Relaxed crystal structures

TaNF2 (P4/nmm), relaxed in r2SCAN+rVV10:
{"group": "P4/nmm", "origin": 2, "cell": {"a": 3.478, "c": 7.583}, "sites": [["Ta", "2c", 0.25, 0.25, 0.1513], ["N", "2a", 0.75, 0.25, 0], ["F", "4f", 0.75, 0.25, 0.3151]]}

TaNF2 (P21/c), relaxed in r2SCAN+rVV10:
{"group": "P2_1/c", "cell": {"a": 7.222, "b": 5.11, "c": 5.11, "beta": 85.95}, "sites": [["Ta", "4e", 0.358, 0.0236, 0.2589], ["N", "4e", 0.4668, 0.7594, 0.5002], ["F", "4e", 0.2195, 0.3514, 0.4037], ["F", "4e", 0.1249, 0.8782, 0.3223]]}

TaNF2 (Pmc21), relaxed in r2SCAN+rVV10:
{"group": "Pmc2_1", "cell": {"a": 3.976, "b": 5.604, "c": 5.569}, "sites": [["Ta", "2a", 0, 0.2171, 0.25], ["N", "2a", 0, 0.0308, 0.5183], ["F", "2a", 0, 0.5376, 0.4408], ["F", "2b", 0.5, 0.2843, 0.2333]]}

TaNF2 (P21/m), relaxed in r2SCAN+rVV10:
{"group": "P2_1/m", "cell": {"a": 3.88, "b": 3.31, "c": 7.445, "beta": 83.05}, "sites": [["Ta", "2e", 0.2182, 0.25, 0.1426], ["N", "2e", 0.7308, 0.25, 0.0279], ["F", "2e", -0.0327, 0.75, 0.2813], ["F", "2e", 0.4062, 0.25, 0.3601]]}

TaNF2 (Pbca), relaxed in r2SCAN+rVV10:
{"group": "Pbca", "cell": {"a": 14.459, "b": 5.122, "c": 5.082}, "sites": [["Ta", "8c", 0.1785, 0.0238, 0.2767], ["N", "8c", 0.2347, 0.7363, 0.527], ["F", "8c", 0.1073, 0.3513, 0.4258], ["F", "8c", 0.064, 0.8759, 0.3403]]}

TaNF2 (Imma), relaxed in r2SCAN+rVV10:
{"group": "Imma", "cell": {"a": 6.499, "b": 3.977, "c": 7.321}, "sites": [["Ta", "4e", 0, 0.25, 0.1574], ["N", "4e", 0, 0.25, 0.8775], ["F", "8i", 0.3178, 0.25, 0.1104]]}

TaNF2 (Pbca), relaxed in r2SCAN+rVV10:
{"group": "Pbca", "cell": {"a": 14.892, "b": 5.118, "c": 5.093}, "sites": [["Ta", "8c", 0.9313, 0.0238, 0.2445], ["N", "8c", 0.9837, 0.7599, 0.498], ["F", "8c", 0.8655, 0.3566, 0.3717], ["F", "8c", 0.8175, 0.8872, 0.2907]]}

TaNF2 (P-421m), relaxed in r2SCAN+rVV10:
{"group": "P-42_1m", "cell": {"a": 3.734, "c": 6.922}, "sites": [["Ta", "2c", 0, 0.5, 0.1405], ["N", "2a", 0, 0, 0], ["F", "4e", 0.2395, 0.7395, 0.3401]]}

TiOF2 (Imma), relaxed in r2SCAN+rVV10:
{"group": "Imma", "cell": {"a": 6.219, "b": 3.682, "c": 7.413}, "sites": [["Ti", "4e", 0, 0.25, 0.1753], ["O", "4e", 0, 0.25, 0.883], ["F", "8i", 0.3163, 0.25, 0.1126]]}

TiOF2 (P21/c), relaxed in r2SCAN+rVV10:
{"group": "P2_1/c", "cell": {"a": 7.091, "b": 4.931, "c": 4.886, "beta": 86.49}, "sites": [["Ti", "4e", 0.3488, 0.0276, 0.2566], ["O", "4e", 0.4649, 0.7616, 0.4965], ["F", "4e", 0.2305, 0.3599, 0.3908], ["F", "4e", 0.1311, 0.8734, 0.3238]]}

TaNF2 (P21), relaxed in r2SCAN+rVV10:
{"group": "P2_1", "cell": {"a": 5.688, "b": 5.402, "c": 6.461, "beta": 98.46}, "sites": [["Ta", "2a", 0.119, 0, 0.4026], ["Ta", "2a", 0.2133, 0.7288, 0.9552], ["N", "2a", 0.0359, 0.996, 0.07], ["N", "2a", 0.128, 0.7714, 0.6567], ["F", "2a", 0.1727, 0.249, 0.6512], ["F", "2a", 0.2817, 0.6909, 0.2888], ["F", "2a", 0.4085, 0.1424, 0.3696], ["F", "2a", 0.48, 0.4705, 0.0038]]}
